Relaxed structures: Zr5MnSb3

In Zr5MnSb3, one Zr atom in 20 (8-fold site) was replaced by Ti, Nb or W. All runs used one cell of 36 atoms, in which the atoms and the lattice relaxed.

Zr5MnSb3 (P63/mcm), spin-polarized, relaxed in r2SCAN:
{"group": "P6_3/mcm", "cell": {"a": 8.667, "c": 5.84}, "sites": [["Mn", "2b", 0, 0, 0], ["Sb", "6g", 0, 0.3829, 0.75], ["Zr", "4d", "1/3", "2/3", 0], ["Zr", "6g", 0, 0.269, 0.25]]}

Zr5MnSb3 (P63/mcm), spin-polarized, relaxed in PBEsol:
{"group": "P6_3/mcm", "cell": {"a": 8.557, "c": 5.734}, "sites": [["Mn", "2b", 0, 0, 0], ["Sb", "6g", 0, 0.3897, 0.75], ["Zr", "4d", "1/3", "2/3", 0], ["Zr", "6g", 0, 0.2558, 0.25]]}

Zr5MnSb3 (P63/mcm), spin-polarized, relaxed in r2SCAN+rVV10:
{"group": "P6_3/mcm", "cell": {"a": 8.639, "c": 5.819}, "sites": [["Mn", "2b", 0, 0, 0], ["Sb", "6g", 0, 0.3829, 0.75], ["Zr", "4d", "1/3", "2/3", 0], ["Zr", "6g", 0, 0.2689, 0.25]]}

Zr5MnSb3 (P63/mcm), spin-polarized, relaxed in HSE06 (doubtful):
{"group": "P6_3/mcm", "cell": {"a": 8.65, "c": 5.856}, "sites": [["Mn", "2b", 0, 0, 0], ["Sb", "6g", 0, 0.3815, 0.75], ["Zr", "4d", "1/3", "2/3", 0], ["Zr", "6g", 0, 0.2754, 0.25]]}

Ti substituting for Zr (8-fold site) in Zr5MnSb3 (P63/mcm), 1 in 20, spin-polarized, relaxed in r2SCAN:
{"group": "P312", "cell": {"a": 8.652, "c": 11.599}, "sites": [["Mn", "1a", 0, 0, 0], ["Mn", "1b", 0, 0, 0.5], ["Mn", "2g", 0, 0, 0.2503], ["Sb", "6l", 0.0008, 0.383, 0.3749], ["Sb", "6l", 0.003, 0.3861, 0.8769], ["Ti", "1c", "1/3", "2/3", 0], ["Zr", "1d", "1/3", "2/3", 0.5], ["Zr", "1e", "2/3", "1/3", 0], ["Zr", "1f", "2/3", "1/3", 0.5], ["Zr", "2h", "1/3", "2/3", 0.246], ["Zr", "2i", "2/3", "1/3", 0.2497], ["Zr", "6l", 0.2669, 0.0006, 0.1246], ["Zr", "6l", 0.2688, 0.0003, 0.6262]]}

Ti substituting for Zr (8-fold site) in Zr5MnSb3 (P63/mcm), 1 in 20, spin-polarized, relaxed in PBEsol:
{"group": "P312", "cell": {"a": 8.544, "c": 11.429}, "sites": [["Mn", "1a", 0, 0, 0], ["Mn", "1b", 0, 0, 0.5], ["Mn", "2g", 0, 0, 0.2643], ["Sb", "6l", 0.0005, 0.386, 0.3751], ["Sb", "6l", 0.0037, 0.399, 0.8778], ["Ti", "1c", "1/3", "2/3", 0], ["Zr", "1d", "1/3", "2/3", 0.5], ["Zr", "1e", "2/3", "1/3", 0], ["Zr", "1f", "2/3", "1/3", 0.5], ["Zr", "2h", "1/3", "2/3", 0.247], ["Zr", "2i", "2/3", "1/3", 0.2502], ["Zr", "6l", 0, 0.2629, 0.6307], ["Zr", "6l", 0.2461, 0.0011, 0.1243]]}

Ti substituting for Zr (8-fold site) in Zr5MnSb3 (P63/mcm), 1 in 20, spin-polarized, relaxed in r2SCAN+rVV10:
{"group": "P312", "cell": {"a": 8.622, "c": 11.559}, "sites": [["Mn", "1a", 0, 0, 0], ["Mn", "1b", 0, 0, 0.5], ["Mn", "2g", 0, 0, 0.2507], ["Sb", "6l", 0.0008, 0.3833, 0.3749], ["Sb", "6l", 0.003, 0.3863, 0.8771], ["Ti", "1c", "1/3", "2/3", 0], ["Zr", "1d", "1/3", "2/3", 0.5], ["Zr", "1e", "2/3", "1/3", 0], ["Zr", "1f", "2/3", "1/3", 0.5], ["Zr", "2h", "1/3", "2/3", 0.246], ["Zr", "2i", "2/3", "1/3", 0.2496], ["Zr", "6l", 0.2666, 0.0007, 0.1249], ["Zr", "6l", 0.2684, 0.0003, 0.6261]]}

Ti substituting for Zr (8-fold site) in Zr5MnSb3 (P63/mcm), 1 in 20, spin-polarized, relaxed in HSE06 (doubtful):
{"group": "P312", "cell": {"a": 8.636, "c": 11.672}, "sites": [["Mn", "1a", 0, 0, 0], ["Mn", "1b", 0, 0, 0.5], ["Mn", "2g", 0, 0, 0.2499], ["Sb", "6l", 0.0009, 0.3821, 0.3749], ["Sb", "6l", 0.0021, 0.3835, 0.8766], ["Ti", "1c", "1/3", "2/3", 0], ["Zr", "1d", "1/3", "2/3", 0.5], ["Zr", "1e", "2/3", "1/3", 0], ["Zr", "1f", "2/3", "1/3", 0.5], ["Zr", "2h", "1/3", "2/3", 0.246], ["Zr", "2i", "2/3", "1/3", 0.2498], ["Zr", "6l", 0.0001, 0.2751, 0.1248], ["Zr", "6l", 0.2753, 0.0003, 0.6258]]}

Nb substituting for Zr (8-fold site) in Zr5MnSb3 (P63/mcm), 1 in 20, spin-polarized, relaxed in r2SCAN:
{"group": "P312", "cell": {"a": 8.65, "c": 11.644}, "sites": [["Mn", "1c", "1/3", "2/3", 0], ["Mn", "1d", "1/3", "2/3", 0.5], ["Mn", "2h", "1/3", "2/3", 0.2491], ["Nb", "1e", "2/3", "1/3", 0], ["Sb", "6l", 0.3342, 0.0499, 0.3749], ["Sb", "6l", 0.3344, 0.0503, 0.8766], ["Zr", "1a", 0, 0, 0], ["Zr", "1b", 0, 0, 0.5], ["Zr", "1f", "2/3", "1/3", 0.5], ["Zr", "2g", 0, 0, 0.2498], ["Zr", "2i", "2/3", "1/3", 0.2465], ["Zr", "6l", 0.0629, 0.3972, 0.1243], ["Zr", "6l", 0.0643, 0.3973, 0.6256]]}

Nb substituting for Zr (8-fold site) in Zr5MnSb3 (P63/mcm), 1 in 20, spin-polarized, relaxed in PBEsol:
{"group": "P312", "cell": {"a": 8.543, "c": 11.437}, "sites": [["Mn", "1c", "1/3", "2/3", 0], ["Mn", "1d", "1/3", "2/3", 0.5], ["Mn", "2h", "1/3", "2/3", 0.2604], ["Nb", "1e", "2/3", "1/3", 0], ["Sb", "6l", 0.3337, 0.0531, 0.3748], ["Sb", "6l", 0.3354, 0.0614, 0.8777], ["Zr", "1a", 0, 0, 0], ["Zr", "1b", 0, 0, 0.5], ["Zr", "1f", "2/3", "1/3", 0.5], ["Zr", "2g", 0, 0, 0.2501], ["Zr", "2i", "2/3", "1/3", 0.2476], ["Zr", "6l", 0.0712, 0.4045, 0.6287], ["Zr", "6l", 0.0831, 0.4165, 0.1241]]}

Nb substituting for Zr (8-fold site) in Zr5MnSb3 (P63/mcm), 1 in 20, spin-polarized, relaxed in r2SCAN+rVV10:
{"group": "P312", "cell": {"a": 8.618, "c": 11.621}, "sites": [["Mn", "1c", "1/3", "2/3", 0], ["Mn", "1d", "1/3", "2/3", 0.5], ["Mn", "2h", "1/3", "2/3", 0.25], ["Nb", "1e", "2/3", "1/3", 0], ["Sb", "6l", 0.3341, 0.0498, 0.3748], ["Sb", "6l", 0.3345, 0.0508, 0.8766], ["Zr", "1a", 0, 0, 0], ["Zr", "1b", 0, 0, 0.5], ["Zr", "1f", "2/3", "1/3", 0.5], ["Zr", "2g", 0, 0, 0.2498], ["Zr", "2i", "2/3", "1/3", 0.2467], ["Zr", "6l", 0.0635, 0.3976, 0.1244], ["Zr", "6l", 0.0639, 0.3969, 0.6255]]}

Nb substituting for Zr (8-fold site) in Zr5MnSb3 (P63/mcm), 1 in 20, spin-polarized, relaxed in HSE06:
{"group": "P312", "cell": {"a": 8.632, "c": 11.659}, "sites": [["Mn", "1c", "1/3", "2/3", 0], ["Mn", "1d", "1/3", "2/3", 0.5], ["Mn", "2h", "1/3", "2/3", 0.2494], ["Nb", "1e", "2/3", "1/3", 0], ["Sb", "6l", 0.3341, 0.049, 0.8764], ["Sb", "6l", 0.3343, 0.0486, 0.3749], ["Zr", "1a", 0, 0, 0], ["Zr", "1b", 0, 0, 0.5], ["Zr", "1f", "2/3", "1/3", 0.5], ["Zr", "2g", 0, 0, 0.2498], ["Zr", "2i", "2/3", "1/3", 0.2463], ["Zr", "6l", 0.0572, 0.3918, 0.1243], ["Zr", "6l", 0.0584, 0.3913, 0.6257]]}

W substituting for Zr (8-fold site) in Zr5MnSb3 (P63/mcm), 1 in 20, spin-polarized, relaxed in r2SCAN:
{"group": "P312", "cell": {"a": 8.637, "c": 11.585}, "sites": [["Mn", "1a", 0, 0, 0], ["Mn", "1b", 0, 0, 0.5], ["Mn", "2g", 0, 0, 0.2487], ["Sb", "6l", 0.0014, 0.3846, 0.8777], ["Sb", "6l", 0.0014, 0.3835, 0.3752], ["W", "1c", "1/3", "2/3", 0], ["Zr", "1d", "1/3", "2/3", 0.5], ["Zr", "1e", "2/3", "1/3", 0], ["Zr", "1f", "2/3", "1/3", 0.5], ["Zr", "2h", "1/3", "2/3", 0.2441], ["Zr", "2i", "2/3", "1/3", 0.2499], ["Zr", "6l", 0.002, 0.2699, 0.1243], ["Zr", "6l", 0.2685, 0.0005, 0.6268]]}

W substituting for Zr (8-fold site) in Zr5MnSb3 (P63/mcm), 1 in 20, spin-polarized, relaxed in PBEsol:
{"group": "P312", "cell": {"a": 8.531, "c": 11.422}, "sites": [["Mn", "1a", 0, 0, 0], ["Mn", "1b", 0, 0, 0.5], ["Mn", "2g", 0, 0, 0.2615], ["Sb", "6l", 0.0007, 0.3862, 0.3749], ["Sb", "6l", 0.0031, 0.3956, 0.8792], ["W", "1c", "1/3", "2/3", 0], ["Zr", "1d", "1/3", "2/3", 0.5], ["Zr", "1e", "2/3", "1/3", 0], ["Zr", "1f", "2/3", "1/3", 0.5], ["Zr", "2h", "1/3", "2/3", 0.2454], ["Zr", "2i", "2/3", "1/3", 0.2502], ["Zr", "6l", 0.0001, 0.2631, 0.63], ["Zr", "6l", 0.0003, 0.2499, 0.1243]]}

W substituting for Zr (8-fold site) in Zr5MnSb3 (P63/mcm), 1 in 20, spin-polarized, relaxed in r2SCAN+rVV10:
{"group": "P312", "cell": {"a": 8.605, "c": 11.548}, "sites": [["Mn", "1a", 0, 0, 0], ["Mn", "1b", 0, 0, 0.5], ["Mn", "2g", 0, 0, 0.2489], ["Sb", "6l", 0.0013, 0.3837, 0.3752], ["Sb", "6l", 0.0015, 0.3848, 0.8777], ["W", "1c", "1/3", "2/3", 0], ["Zr", "1d", "1/3", "2/3", 0.5], ["Zr", "1e", "2/3", "1/3", 0], ["Zr", "1f", "2/3", "1/3", 0.5], ["Zr", "2h", "1/3", "2/3", 0.2443], ["Zr", "2i", "2/3", "1/3", 0.2499], ["Zr", "6l", 0.0019, 0.2693, 0.1245], ["Zr", "6l", 0.2682, 0.0005, 0.6268]]}

W substituting for Zr (8-fold site) in Zr5MnSb3 (P63/mcm), 1 in 20, spin-polarized, relaxed in HSE06 (doubtful):
{"group": "P312", "cell": {"a": 8.619, "c": 11.646}, "sites": [["Mn", "1a", 0, 0, 0], ["Mn", "1b", 0, 0, 0.5], ["Mn", "2g", 0, 0, 0.2489], ["Sb", "6l", 0.0006, 0.3824, 0.877], ["Sb", "6l", 0.0014, 0.3824, 0.375], ["W", "1c", "1/3", "2/3", 0], ["Zr", "1d", "1/3", "2/3", 0.5], ["Zr", "1e", "2/3", "1/3", 0], ["Zr", "1f", "2/3", "1/3", 0.5], ["Zr", "2h", "1/3", "2/3", 0.244], ["Zr", "2i", "2/3", "1/3", 0.2499], ["Zr", "6l", 0.0028, 0.2778, 0.124], ["Zr", "6l", 0.2748, 0.0006, 0.626]]}
